Relaxed structures from a DFT study of Sb on Si's site next to interstitial Cl in Si (Fd-3m)

They can include metastable forms and reference structures, such as a clean host or a free molecule. Learned potentials proposed many of the starting structures, and made any amorphous part.

A periodic cell (ClSbSi215), relaxed in HSE06:
217
Lattice="16.3327 0 0 0 0 16.3327 0 -16.3327 0" pbc="T T T"
Si 6.125 -15.652 0.678
Si 11.521 -15.624 0.711
Si 3.402 -12.929 0.678
Si 8.825 -12.912 0.687
Si 14.274 -12.899 0.696
Si 0.681 -10.2 0.681
Si 6.119 -10.202 0.68
Si 11.564 -10.195 0.684
Si 3.402 -7.489 0.686
Si 8.852 -7.482 0.68
Si 14.294 -7.477 0.676
Si 0.656 -4.759 0.692
Si 6.141 -4.772 0.686
Si 11.574 -4.751 0.68
Si 3.431 -2.036 0.693
Si 8.842 -2.04 0.686
Si 0.698 -15.571 0.761
Si 14.091 -1.967 0.893
Si 4.761 -14.293 2.038
Si 2.037 -11.569 2.039
Si 7.47 -11.558 2.048
Si 4.755 -8.85 2.045
Si 10.207 -8.838 2.046
Si 15.651 -8.84 2.041
Si 2.029 -6.12 2.044
Si 7.493 -6.127 2.048
Si 12.932 -6.116 2.038
Si 10.198 -3.402 2.048
Si 15.632 -3.354 2.044
Si 2.035 -0.692 2.048
Si 7.482 -0.678 2.045
Si 10.171 -14.265 2.063
Si 15.628 -14.243 2.092
Si 12.917 -11.547 2.058
Si 4.78 -3.404 2.05
Si 12.768 -0.629 2.204
Si 3.403 -15.655 3.398
Si 8.826 -15.644 3.417
Si 14.268 -15.632 3.441
Si 0.676 -12.906 3.426
Si 6.115 -12.927 3.404
Si 11.559 -12.919 3.413
Si 3.4 -10.212 3.401
Si 8.844 -10.202 3.404
Si 14.288 -10.194 3.409
Si 0.681 -7.487 3.405
Si 6.123 -7.489 3.397
Si 11.571 -7.478 3.402
Si 3.401 -4.761 3.397
Si 8.848 -4.769 3.405
Si 14.287 -4.748 3.397
Si 0.674 -2.035 3.42
Si 6.135 -2.045 3.41
Si 11.474 -2.049 3.494
Si 2.038 -14.293 4.76
Si 7.471 -14.282 4.772
Si 12.915 -14.269 4.791
Si 4.758 -11.567 4.762
Si 10.201 -11.56 4.771
Si 15.642 -11.563 4.768
Si 2.04 -8.852 4.757
Si 7.484 -8.844 4.764
Si 12.926 -8.838 4.766
Si 4.764 -6.127 4.753
Si 10.209 -6.124 4.764
Si 15.65 -6.118 4.756
Si 2.044 -3.402 4.766
Si 7.493 -3.405 4.765
Si 12.921 -3.399 4.774
Si 4.766 -0.682 4.762
Si 10.156 -0.665 4.815
Si 15.644 -0.672 4.776
Si 6.12 -15.652 6.128
Si 0.681 -15.649 6.129
Si 11.56 -15.647 6.141
Si 3.402 -12.93 6.116
Si 8.844 -12.928 6.129
Si 14.287 -12.918 6.141
Si 0.683 -10.223 6.104
Si 6.125 -10.209 6.122
Si 11.569 -10.203 6.129
Si 3.408 -7.493 6.111
Si 8.849 -7.486 6.123
Si 14.291 -7.481 6.119
Si 0.682 -4.767 6.121
Si 6.131 -4.771 6.112
Si 11.567 -4.768 6.125
Si 3.408 -2.042 6.123
Si 8.831 -2.046 6.142
Si 14.287 -2.041 6.132
Si 15.647 -8.885 7.443
Si 4.758 -14.284 7.478
Si 10.205 -14.285 7.497
Si 15.652 -14.288 7.489
Si 2.042 -11.57 7.473
Si 7.484 -11.567 7.487
Si 12.925 -11.563 7.497
Si 4.766 -8.848 7.481
Si 10.208 -8.844 7.488
Si 2.046 -6.138 7.468
Si 7.489 -6.126 7.482
Si 12.925 -6.125 7.481
Si 4.78 -3.407 7.469
Si 10.208 -3.404 7.482
Si 15.653 -3.407 7.483
Si 2.048 -0.679 7.483
Si 7.501 -0.674 7.477
Si 12.928 -0.679 7.491
Si 3.406 -15.643 8.837
Si 0.682 -12.92 8.837
Si 6.127 -12.935 8.843
Si 3.41 -10.22 8.836
Si 8.85 -10.209 8.846
Si 14.291 -10.207 8.848
Si 0.691 -7.558 8.773
Si 6.13 -7.489 8.841
Si 11.573 -7.486 8.847
Si 3.419 -4.775 8.818
Si 8.857 -4.769 8.842
Si 14.288 -4.771 8.835
Si 0.696 -2.054 8.837
Si 6.171 -2.05 8.803
Si 11.564 -2.045 8.841
Si 8.854 -15.653 8.854
Si 14.295 -15.654 8.851
Si 11.571 -12.93 8.856
Si 15.63 -6.244 10.089
Si 4.856 -0.651 10.116
Si 2.037 -14.277 10.199
Si 7.496 -14.284 10.207
Si 12.935 -14.295 10.216
Si 4.768 -11.576 10.202
Si 10.21 -11.568 10.21
Si 15.652 -11.57 10.208
Si 2.049 -8.863 10.191
Si 12.926 -8.851 10.21
Si 7.491 -8.848 10.205
Si 4.774 -6.128 10.201
Si 10.216 -6.125 10.207
Si 2.07 -3.417 10.18
Si 7.504 -3.405 10.198
Si 12.926 -3.4 10.2
Si 10.22 -0.681 10.214
Si 15.664 -0.692 10.197
Si 0.699 -4.941 11.389
Si 3.53 -2.019 11.446
Si 11.587 -15.66 11.584
Si 0.658 -15.624 11.551
Si 6.142 -15.644 11.561
Si 3.404 -12.93 11.568
Si 8.855 -12.931 11.566
Si 14.289 -12.928 11.576
Si 0.683 -10.208 11.564
Si 6.135 -10.22 11.56
Si 11.568 -10.209 11.567
Si 3.422 -7.513 11.554
Si 8.857 -7.49 11.563
Si 14.287 -7.496 11.563
Si 6.152 -4.772 11.558
Si 11.575 -4.762 11.571
Si 8.855 -2.041 11.568
Si 14.291 -2.042 11.555
Si 15.55 -3.672 12.663
Si 2.224 -0.538 12.744
Si 4.782 -14.277 12.927
Si 10.209 -14.291 12.931
Si 2.047 -11.563 12.927
Si 7.498 -11.57 12.927
Si 12.925 -11.562 12.934
Si 4.783 -8.863 12.923
Si 10.207 -8.852 12.928
Si 15.655 -8.847 12.924
Si 2.072 -6.151 12.91
Si 7.503 -6.134 12.926
Si 12.921 -6.135 12.936
Si 4.789 -3.415 12.911
Si 10.215 -3.399 12.934
Si 7.493 -0.678 12.925
Si 15.646 -14.276 12.957
Si 12.95 -0.678 12.969
Sb 1.541 -2.871 13.436
Si 3.433 -15.627 14.3
Si 8.844 -15.647 14.292
Si 14.156 -15.49 14.332
Si 0.68 -12.91 14.295
Si 6.136 -12.92 14.287
Si 11.505 -12.868 14.29
Si 3.409 -10.206 14.289
Si 8.845 -10.204 14.287
Si 14.289 -10.2 14.29
Si 0.695 -7.49 14.277
Si 6.181 -7.538 14.281
Si 11.561 -7.494 14.289
Si 3.547 -4.897 14.3
Si 8.854 -4.764 14.29
Si 14.275 -4.775 14.295
Si 6.14 -2.053 14.277
Si 11.563 -2.032 14.307
Cl 15.822 -1.849 14.878
Si 2.036 -14.28 15.644
Si 4.766 -11.568 15.649
Si 2.047 -8.846 15.65
Si 15.661 -6.128 15.637
Si 4.78 -0.689 15.64
Si 7.484 -14.286 15.653
Si 12.816 -14.18 15.69
Si 15.646 -11.557 15.658
Si 10.176 -11.536 15.665
Si 7.51 -8.867 15.657
Si 12.929 -8.841 15.653
Si 4.863 -6.224 15.676
Si 10.214 -6.121 15.653
Si 7.492 -3.407 15.653
Si 12.937 -3.362 15.677
Si 10.198 -0.67 15.663
Si 2.246 -3.6 15.767
Si 15.217 -0.269 16.081

A periodic cell (ClSbSi215, charge +1, net moment 1 μB), relaxed in HSE06:
217
Lattice="16.3327 0 0 0 0 16.3327 0 -16.3327 0" pbc="T T T"
Si 11.553 -15.652 0.705
Si 0.681 -15.65 0.695
Si 6.137 -15.648 0.698
Si 3.404 -12.926 0.685
Si 8.843 -12.927 0.686
Si 14.286 -12.924 0.698
Si 0.686 -10.187 0.708
Si 6.126 -10.21 0.678
Si 11.566 -10.205 0.686
Si 3.412 -7.499 0.667
Si 8.85 -7.486 0.679
Si 14.289 -7.478 0.689
Si 0.68 -4.781 0.692
Si 6.136 -4.773 0.668
Si 11.572 -4.761 0.682
Si 3.41 -2.046 0.684
Si 8.855 -2.046 0.685
Si 14.287 -2.044 0.687
Si 4.763 -14.287 2.043
Si 2.04 -11.573 2.049
Si 7.484 -11.567 2.043
Si 4.767 -8.853 2.039
Si 10.207 -8.844 2.044
Si 15.646 -8.848 2.042
Si 2.05 -6.149 2.027
Si 7.493 -6.127 2.039
Si 12.928 -6.116 2.046
Si 4.782 -3.413 2.025
Si 10.22 -3.4 2.047
Si 15.653 -3.408 2.041
Si 2.048 -0.685 2.041
Si 7.517 -0.678 2.027
Si 10.201 -14.284 2.054
Si 15.649 -14.29 2.052
Si 12.923 -11.565 2.052
Si 12.93 -0.68 2.051
Si 3.407 -15.653 3.397
Si 8.849 -15.651 3.406
Si 14.292 -15.655 3.412
Si 0.68 -12.934 3.411
Si 6.124 -12.93 3.401
Si 11.568 -12.929 3.411
Si 3.408 -10.216 3.401
Si 8.849 -10.209 3.402
Si 14.289 -10.207 3.405
Si 0.691 -7.516 3.377
Si 6.134 -7.494 3.396
Si 11.572 -7.484 3.401
Si 3.424 -4.791 3.369
Si 8.861 -4.769 3.397
Si 14.292 -4.76 3.407
Si 0.689 -2.051 3.395
Si 6.178 -2.057 3.352
Si 11.578 -2.041 3.416
Si 15.65 -6.178 4.707
Si 2.068 -3.433 4.715
Si 4.85 -0.675 4.674
Si 2.038 -14.303 4.772
Si 7.49 -14.285 4.756
Si 12.929 -14.293 4.77
Si 4.765 -11.575 4.763
Si 10.208 -11.566 4.766
Si 15.648 -11.568 4.764
Si 2.046 -8.857 4.756
Si 7.491 -8.851 4.763
Si 12.928 -8.845 4.761
Si 4.775 -6.136 4.755
Si 10.218 -6.124 4.763
Si 7.503 -3.408 4.753
Si 12.945 -3.393 4.786
Si 10.206 -0.677 4.763
Si 15.664 -0.69 4.759
Si 0.716 -4.863 6.024
Si 3.554 -2.098 5.969
Si 0.692 -15.686 6.134
Si 6.143 -15.658 6.106
Si 11.561 -15.651 6.124
Si 3.401 -12.937 6.122
Si 8.843 -12.927 6.119
Si 14.289 -12.928 6.127
Si 0.679 -10.206 6.116
Si 6.127 -10.216 6.119
Si 11.569 -10.202 6.12
Si 3.419 -7.506 6.112
Si 8.859 -7.491 6.118
Si 14.294 -7.492 6.119
Si 6.154 -4.786 6.108
Si 11.575 -4.761 6.128
Si 8.853 -2.045 6.12
Si 14.324 -2.035 6.149
Si 2.233 -0.755 7.289
Si 15.679 -3.553 7.366
Si 4.775 -14.301 7.465
Si 10.195 -14.281 7.484
Si 15.632 -14.299 7.496
Si 2.042 -11.563 7.472
Si 7.482 -11.57 7.483
Si 12.92 -11.559 7.485
Si 4.77 -8.859 7.481
Si 15.651 -8.852 7.482
Si 10.209 -8.846 7.485
Si 2.056 -6.155 7.469
Si 7.501 -6.137 7.48
Si 12.934 -6.128 7.482
Si 4.803 -3.424 7.462
Si 10.208 -3.406 7.485
Si 7.495 -0.681 7.478
Si 12.909 -0.675 7.495
Si 1.099 -2.458 8.444
Si 3.435 -15.713 8.797
Si 8.843 -15.648 8.844
Si 14.018 -15.419 8.825
Si 0.654 -12.903 8.824
Si 6.123 -12.936 8.843
Si 11.457 -12.819 8.833
Si 3.402 -10.211 8.844
Si 8.808 -10.171 8.84
Si 14.283 -10.203 8.847
Si 0.686 -7.497 8.84
Si 6.131 -7.493 8.835
Si 11.569 -7.485 8.845
Si 3.456 -4.814 8.819
Si 8.85 -4.769 8.844
Si 14.31 -4.781 8.844
Si 6.142 -2.053 8.835
Si 11.553 -2.037 8.852
Cl 16.24 -0.81 9.038
Si 2.138 -14.214 10.085
Si 7.486 -14.286 10.207
Si 12.748 -14.125 10.244
Si 4.778 -11.557 10.203
Si 15.642 -11.555 10.219
Si 10.137 -11.499 10.22
Si 2.044 -8.851 10.206
Si 7.471 -8.829 10.21
Si 12.924 -8.843 10.211
Si 4.79 -6.15 10.205
Si 10.202 -6.133 10.207
Si 15.655 -6.145 10.205
Si 2.128 -3.495 10.24
Si 7.494 -3.408 10.207
Si 12.907 -3.429 10.186
Si 4.794 -0.686 10.202
Si 10.195 -0.673 10.213
Si 14.836 -0.125 10.774
Si 6.137 -15.652 11.572
Si 11.532 -15.635 11.584
Si 3.425 -12.916 11.566
Si 8.831 -12.917 11.574
Si 14.234 -12.871 11.578
Si 0.677 -10.2 11.573
Si 6.126 -10.198 11.569
Si 11.544 -10.18 11.575
Si 3.403 -7.488 11.564
Si 8.84 -7.483 11.568
Si 14.288 -7.489 11.574
Si 0.674 -4.783 11.567
Si 6.136 -4.773 11.564
Si 11.56 -4.776 11.564
Si 3.453 -2.064 11.557
Si 8.845 -2.043 11.572
Sb 0.693 -15.539 11.731
Si 14.157 -2.128 11.674
Si 4.77 -14.295 12.927
Si 10.181 -14.278 12.948
Si 2.036 -11.565 12.925
Si 7.476 -11.561 12.936
Si 4.762 -8.845 12.928
Si 10.196 -8.829 12.94
Si 15.648 -8.844 12.938
Si 2.043 -6.131 12.934
Si 7.488 -6.127 12.932
Si 12.929 -6.122 12.93
Si 4.786 -3.421 12.942
Si 10.207 -3.404 12.93
Si 15.662 -3.411 12.937
Si 7.49 -0.682 12.936
Si 12.896 -11.524 12.955
Si 12.859 -0.674 12.983
Si 15.511 -14.092 13.133
Si 2.164 -0.803 13.065
Si 14.244 -15.657 14.338
Si 3.441 -15.639 14.336
Si 8.833 -15.647 14.306
Si 6.118 -12.925 14.295
Si 11.557 -12.923 14.302
Si 3.403 -10.209 14.284
Si 8.843 -10.204 14.295
Si 14.282 -10.186 14.311
Si 0.679 -7.487 14.296
Si 6.127 -7.49 14.286
Si 11.565 -7.474 14.297
Si 3.404 -4.771 14.293
Si 8.849 -4.765 14.287
Si 14.289 -4.764 14.296
Si 0.667 -2.073 14.341
Si 6.134 -2.042 14.298
Si 11.519 -2.041 14.335
Si 0.688 -12.839 14.38
Si 2.041 -8.853 15.648
Si 4.771 -6.133 15.647
Si 2.034 -14.286 15.669
Si 7.476 -14.284 15.66
Si 12.901 -14.281 15.688
Si 4.758 -11.566 15.652
Si 10.2 -11.562 15.661
Si 15.638 -11.515 15.71
Si 7.484 -8.846 15.654
Si 12.92 -8.83 15.665
Si 10.207 -6.117 15.656
Si 15.649 -6.127 15.656
Si 2.049 -3.427 15.676
Si 7.497 -3.405 15.652
Si 12.925 -3.397 15.654
Si 4.789 -0.684 15.679
Si 10.186 -0.671 15.677
Si 15.647 -0.67 15.672

A periodic cell (ClSbSi215, charge +2), relaxed in HSE06:
217
Lattice="16.3327 0 0 0 0 16.3327 0 -16.3327 0" pbc="T T T"
Si 6.12 -15.653 0.688
Si 0.678 -15.65 0.683
Si 11.56 -15.648 0.692
Si 3.4 -12.933 0.678
Si 8.844 -12.927 0.687
Si 14.286 -12.923 0.694
Si 0.683 -10.224 0.668
Si 6.127 -10.212 0.677
Si 11.568 -10.203 0.684
Si 3.416 -7.505 0.657
Si 8.851 -7.488 0.675
Si 14.29 -7.485 0.681
Si 0.684 -4.772 0.674
Si 6.143 -4.777 0.659
Si 11.568 -4.767 0.678
Si 3.412 -2.047 0.675
Si 8.85 -2.049 0.683
Si 14.286 -2.043 0.684
Si 4.756 -14.291 2.044
Si 10.205 -14.285 2.049
Si 15.648 -14.293 2.044
Si 2.041 -11.574 2.036
Si 7.484 -11.569 2.043
Si 12.924 -11.566 2.049
Si 4.769 -8.856 2.035
Si 15.645 -8.885 2.007
Si 10.207 -8.846 2.041
Si 2.049 -6.157 2.004
Si 7.495 -6.13 2.035
Si 12.925 -6.126 2.036
Si 4.789 -3.414 2.01
Si 10.215 -3.405 2.042
Si 15.652 -3.413 2.032
Si 2.046 -0.685 2.028
Si 7.513 -0.676 2.019
Si 12.921 -0.683 2.038
Si 0.697 -7.555 3.333
Si 3.44 -4.811 3.339
Si 6.184 -2.062 3.345
Si 3.394 -15.661 3.398
Si 8.854 -15.654 3.405
Si 14.275 -15.651 3.393
Si 0.672 -12.924 3.397
Si 6.124 -12.936 3.399
Si 11.568 -12.928 3.407
Si 3.41 -10.223 3.393
Si 8.849 -10.212 3.399
Si 14.288 -10.212 3.404
Si 6.139 -7.5 3.39
Si 11.572 -7.487 3.399
Si 8.861 -4.774 3.395
Si 14.292 -4.772 3.391
Si 0.691 -2.052 3.38
Si 11.573 -2.044 3.405
Si 2.047 -8.868 4.747
Si 15.641 -6.233 4.653
Si 4.78 -6.145 4.749
Si 2.06 -3.471 4.672
Si 4.856 -0.673 4.667
Si 15.626 -0.711 4.729
Si 2.038 -14.278 4.759
Si 7.489 -14.29 4.758
Si 12.926 -14.292 4.769
Si 4.767 -11.579 4.758
Si 10.206 -11.57 4.763
Si 15.647 -11.572 4.769
Si 7.493 -8.855 4.76
Si 12.925 -8.851 4.759
Si 10.217 -6.129 4.761
Si 7.509 -3.41 4.754
Si 12.935 -3.409 4.764
Si 10.216 -0.681 4.766
Si 0.742 -4.953 5.947
Si 3.628 -2.216 5.898
Si 6.142 -15.663 6.12
Si 11.572 -15.651 6.132
Si 0.55 -15.577 6.058
Si 3.397 -12.926 6.13
Si 8.846 -12.931 6.119
Si 14.27 -12.92 6.133
Si 0.68 -10.211 6.118
Si 6.133 -10.221 6.116
Si 11.564 -10.204 6.118
Si 3.43 -7.523 6.102
Si 8.863 -7.497 6.115
Si 14.293 -7.498 6.114
Si 6.173 -4.806 6.103
Si 11.574 -4.765 6.125
Si 14.306 -2.057 6.133
Si 8.86 -2.046 6.121
Si 15.674 -3.674 7.247
Sb 2.223 -0.713 7.356
Si 4.802 -14.261 7.471
Si 10.199 -14.285 7.487
Si 2.044 -11.558 7.485
Si 7.5 -11.56 7.482
Si 12.912 -11.552 7.492
Si 4.781 -8.866 7.479
Si 15.65 -8.855 7.479
Si 10.216 -8.843 7.484
Si 2.062 -6.182 7.458
Si 7.517 -6.145 7.484
Si 12.936 -6.127 7.48
Si 4.834 -3.458 7.48
Si 10.218 -3.402 7.487
Si 7.504 -0.682 7.481
Si 12.929 -0.662 7.519
Si 15.599 -14.26 7.553
Si 1.053 -2.667 8.497
Si 11.467 -12.832 8.84
Si 3.409 -10.207 8.847
Si 8.824 -10.169 8.842
Si 14.283 -10.199 8.848
Si 0.685 -7.505 8.839
Si 6.14 -7.498 8.833
Si 11.574 -7.482 8.844
Si 3.455 -4.835 8.815
Si 8.859 -4.765 8.845
Si 14.317 -4.78 8.841
Si 6.151 -2.047 8.837
Si 8.847 -15.645 8.851
Si 14.061 -15.429 8.929
Si 0.672 -12.897 8.851
Si 6.147 -12.91 8.852
Si 11.561 -2.028 8.855
Cl 15.763 -1.345 8.937
Si 3.532 -15.549 8.971
Si 7.491 -14.284 10.213
Si 2.026 -14.242 10.224
Si 4.77 -11.561 10.207
Si 15.638 -11.551 10.22
Si 10.147 -11.506 10.225
Si 2.045 -8.853 10.208
Si 7.482 -8.83 10.213
Si 12.925 -8.841 10.211
Si 4.795 -6.161 10.208
Si 10.223 -6.114 10.207
Si 15.657 -6.149 10.202
Si 7.497 -3.408 10.209
Si 12.957 -3.366 10.195
Si 4.823 -0.696 10.241
Si 10.199 -0.671 10.218
Si 12.749 -14.118 10.281
Si 2.158 -3.54 10.306
Si 15.213 -0.212 10.677
Si 6.153 -15.643 11.597
Si 11.512 -15.624 11.606
Si 3.415 -12.912 11.585
Si 8.828 -12.91 11.58
Si 14.263 -12.883 11.594
Si 0.678 -10.202 11.574
Si 6.124 -10.197 11.57
Si 11.556 -10.188 11.575
Si 3.398 -7.487 11.568
Si 8.853 -7.472 11.565
Si 14.289 -7.489 11.574
Si 0.651 -4.797 11.596
Si 6.127 -4.764 11.562
Si 11.595 -4.748 11.557
Si 3.421 -2.022 11.585
Si 8.848 -2.04 11.574
Si 0.718 -15.556 11.67
Si 14.168 -2.018 11.724
Si 4.765 -14.29 12.937
Si 2.036 -11.562 12.936
Si 7.472 -11.557 12.94
Si 4.76 -8.845 12.929
Si 10.201 -8.832 12.936
Si 15.649 -8.845 12.936
Si 2.04 -6.137 12.947
Si 7.487 -6.123 12.925
Si 12.934 -6.118 12.927
Si 4.772 -3.407 12.937
Si 10.215 -3.402 12.923
Si 7.499 -0.682 12.948
Si 10.169 -14.267 12.963
Si 15.617 -14.231 12.988
Si 12.909 -11.535 12.957
Si 15.653 -3.383 12.95
Si 2.038 -0.689 12.955
Si 12.825 -0.642 13.034
Si 3.407 -15.649 14.299
Si 8.829 -15.643 14.319
Si 14.271 -15.637 14.326
Si 0.678 -12.9 14.32
Si 6.118 -12.923 14.299
Si 11.558 -12.917 14.305
Si 3.404 -10.208 14.289
Si 8.845 -10.201 14.293
Si 14.284 -10.19 14.306
Si 0.677 -7.494 14.3
Si 6.13 -7.489 14.281
Si 11.568 -7.475 14.29
Si 3.404 -4.766 14.292
Si 8.853 -4.765 14.278
Si 14.287 -4.761 14.294
Si 0.678 -2.04 14.316
Si 6.131 -2.042 14.296
Si 11.51 -2.045 14.346
Si 2.041 -8.859 15.647
Si 4.772 -6.133 15.64
Si 10.206 -6.121 15.648
Si 7.499 -3.406 15.643
Si 2.036 -14.291 15.654
Si 7.47 -14.282 15.667
Si 12.914 -14.273 15.675
Si 4.758 -11.567 15.655
Si 10.199 -11.559 15.662
Si 15.638 -11.561 15.662
Si 7.485 -8.845 15.651
Si 12.922 -8.833 15.658
Si 15.649 -6.126 15.651
Si 2.048 -3.408 15.657
Si 12.924 -3.4 15.657
Si 4.769 -0.682 15.653
Si 10.181 -0.669 15.683
Si 15.644 -0.675 15.663

A periodic cell (ClSbSi215, charge +2), relaxed in HSE06:
217
Lattice="16.3327 0 0 0 0 16.3327 0 -16.3327 0" pbc="T T T"
Si 0.679 -15.647 0.7
Si 6.133 -15.647 0.696
Si 11.548 -15.65 0.712
Si 3.403 -12.923 0.684
Si 8.839 -12.925 0.688
Si 14.284 -12.919 0.705
Si 0.685 -10.185 0.708
Si 6.124 -10.209 0.679
Si 11.564 -10.201 0.69
Si 3.412 -7.5 0.665
Si 8.848 -7.485 0.68
Si 14.287 -7.476 0.694
Si 0.679 -4.781 0.694
Si 6.137 -4.773 0.667
Si 11.57 -4.758 0.682
Si 3.409 -2.046 0.686
Si 8.864 -2.046 0.677
Si 14.285 -2.042 0.692
Si 4.762 -14.285 2.041
Si 2.039 -11.57 2.049
Si 7.482 -11.565 2.044
Si 4.766 -8.852 2.039
Si 10.205 -8.841 2.046
Si 15.644 -8.849 2.045
Si 2.05 -6.152 2.025
Si 7.492 -6.126 2.04
Si 12.928 -6.112 2.048
Si 4.784 -3.413 2.023
Si 10.222 -3.398 2.048
Si 15.654 -3.407 2.043
Si 2.048 -0.684 2.042
Si 7.524 -0.675 2.019
Si 10.196 -14.281 2.058
Si 15.648 -14.287 2.055
Si 12.92 -11.561 2.057
Si 12.929 -0.678 2.054
Si 6.188 -2.057 3.342
Si 3.409 -15.653 3.394
Si 8.851 -15.65 3.411
Si 14.291 -15.653 3.413
Si 0.68 -12.932 3.411
Si 6.124 -12.929 3.402
Si 11.565 -12.927 3.413
Si 3.408 -10.215 3.401
Si 8.847 -10.207 3.402
Si 14.288 -10.207 3.41
Si 0.692 -7.516 3.377
Si 6.134 -7.495 3.395
Si 11.572 -7.482 3.401
Si 3.427 -4.796 3.364
Si 8.862 -4.769 3.397
Si 14.292 -4.756 3.41
Si 0.69 -2.051 3.394
Si 11.579 -2.04 3.419
Si 15.648 -6.18 4.705
Si 2.069 -3.439 4.707
Si 4.861 -0.672 4.662
Si 2.043 -14.298 4.767
Si 7.489 -14.284 4.759
Si 12.929 -14.291 4.77
Si 4.765 -11.573 4.763
Si 10.206 -11.564 4.767
Si 15.649 -11.571 4.768
Si 2.046 -8.857 4.755
Si 7.491 -8.85 4.763
Si 12.927 -8.843 4.763
Si 4.776 -6.138 4.753
Si 10.218 -6.123 4.763
Si 7.506 -3.408 4.751
Si 12.945 -3.39 4.791
Si 10.212 -0.677 4.769
Si 15.665 -0.688 4.756
Si 3.576 -2.114 5.944
Si 0.719 -4.867 6.02
Si 0.699 -15.685 6.124
Si 6.142 -15.657 6.107
Si 11.567 -15.646 6.131
Si 3.402 -12.934 6.121
Si 8.843 -12.925 6.12
Si 14.285 -12.93 6.13
Si 0.678 -10.204 6.116
Si 6.128 -10.214 6.119
Si 11.567 -10.202 6.12
Si 3.421 -7.508 6.109
Si 8.86 -7.491 6.117
Si 14.293 -7.49 6.12
Si 6.159 -4.79 6.104
Si 11.575 -4.76 6.129
Si 8.852 -2.044 6.121
Si 14.327 -2.028 6.153
Si 2.265 -0.761 7.256
Si 15.676 -3.557 7.363
Si 4.773 -14.299 7.466
Si 10.195 -14.28 7.488
Si 15.637 -14.299 7.501
Si 2.043 -11.559 7.47
Si 7.481 -11.569 7.484
Si 12.921 -11.557 7.488
Si 4.771 -8.86 7.481
Si 10.209 -8.846 7.485
Si 15.651 -8.85 7.482
Si 2.057 -6.159 7.466
Si 7.504 -6.139 7.48
Si 12.932 -6.127 7.483
Si 4.811 -3.428 7.458
Si 10.204 -3.407 7.484
Si 7.494 -0.681 7.478
Si 12.914 -0.675 7.513
Si 1.15 -2.51 8.408
Si 3.434 -15.719 8.794
Si 8.839 -15.645 8.846
Si 0.65 -12.894 8.822
Si 6.121 -12.935 8.842
Si 11.46 -12.818 8.836
Si 3.401 -10.209 8.844
Si 8.809 -10.173 8.84
Si 14.281 -10.198 8.847
Si 0.685 -7.497 8.839
Si 6.132 -7.495 8.833
Si 11.568 -7.484 8.845
Si 3.462 -4.821 8.812
Si 8.848 -4.769 8.845
Si 14.31 -4.783 8.848
Si 6.142 -2.053 8.833
Si 14.02 -15.412 8.869
Si 11.544 -2.035 8.852
Cl 0.015 -0.771 8.957
Si 2.117 -14.223 10.078
Si 7.483 -14.284 10.208
Si 4.77 -11.563 10.2
Si 10.138 -11.499 10.225
Si 15.642 -11.546 10.219
Si 2.044 -8.849 10.206
Si 7.469 -8.833 10.211
Si 12.922 -8.84 10.212
Si 4.793 -6.153 10.206
Si 10.199 -6.133 10.205
Si 15.653 -6.149 10.206
Si 2.138 -3.503 10.246
Si 7.492 -3.408 10.206
Si 12.896 -3.429 10.179
Si 4.796 -0.684 10.2
Si 10.189 -0.672 10.213
Si 12.74 -14.112 10.269
Si 15.027 -0.33 10.581
Si 6.136 -15.651 11.572
Si 11.511 -15.624 11.59
Si 3.415 -12.925 11.565
Si 8.825 -12.913 11.575
Si 14.222 -12.838 11.587
Si 0.676 -10.194 11.574
Si 6.119 -10.202 11.569
Si 11.537 -10.17 11.577
Si 3.402 -7.487 11.564
Si 8.834 -7.48 11.569
Si 14.285 -7.49 11.576
Si 0.672 -4.789 11.566
Si 6.132 -4.769 11.564
Si 11.557 -4.78 11.568
Si 3.451 -2.057 11.554
Si 8.841 -2.041 11.573
Si 14.153 -2.139 11.686
Sb 0.648 -15.521 11.75
Si 4.767 -14.296 12.925
Si 2.033 -11.564 12.922
Si 7.471 -11.559 12.938
Si 4.76 -8.844 12.928
Si 10.188 -8.823 12.944
Si 15.647 -8.841 12.94
Si 2.044 -6.132 12.935
Si 7.485 -6.122 12.932
Si 12.927 -6.125 12.932
Si 4.782 -3.418 12.943
Si 10.206 -3.401 12.926
Si 15.672 -3.418 12.949
Si 7.487 -0.68 12.937
Si 10.17 -14.268 12.958
Si 12.882 -11.505 12.968
Si 12.858 -0.649 12.983
Si 2.144 -0.805 13.06
Si 15.478 -14.064 13.155
Si 3.432 -15.636 14.33
Si 8.827 -15.645 14.309
Si 6.114 -12.924 14.295
Si 11.549 -12.915 14.308
Si 3.402 -10.209 14.284
Si 8.838 -10.201 14.296
Si 14.28 -10.176 14.318
Si 0.679 -7.486 14.297
Si 6.126 -7.488 14.286
Si 11.561 -7.473 14.3
Si 3.403 -4.77 14.293
Si 8.848 -4.762 14.288
Si 14.286 -4.77 14.3
Si 6.132 -2.04 14.298
Si 11.532 -2.041 14.324
Si 14.236 -15.646 14.362
Si 0.687 -12.833 14.384
Si 0.664 -2.075 14.351
Si 2.04 -8.854 15.648
Si 4.77 -6.132 15.646
Si 2.031 -14.286 15.67
Si 7.472 -14.282 15.661
Si 12.888 -14.268 15.701
Si 4.757 -11.565 15.652
Si 10.194 -11.556 15.667
Si 15.632 -11.511 15.713
Si 7.482 -8.843 15.655
Si 12.916 -8.825 15.671
Si 10.204 -6.115 15.658
Si 15.651 -6.129 15.659
Si 2.051 -3.43 15.681
Si 7.497 -3.403 15.652
Si 12.93 -3.395 15.655
Si 4.783 -0.685 15.675
Si 10.195 -0.666 15.668
Si 15.647 -0.67 15.679
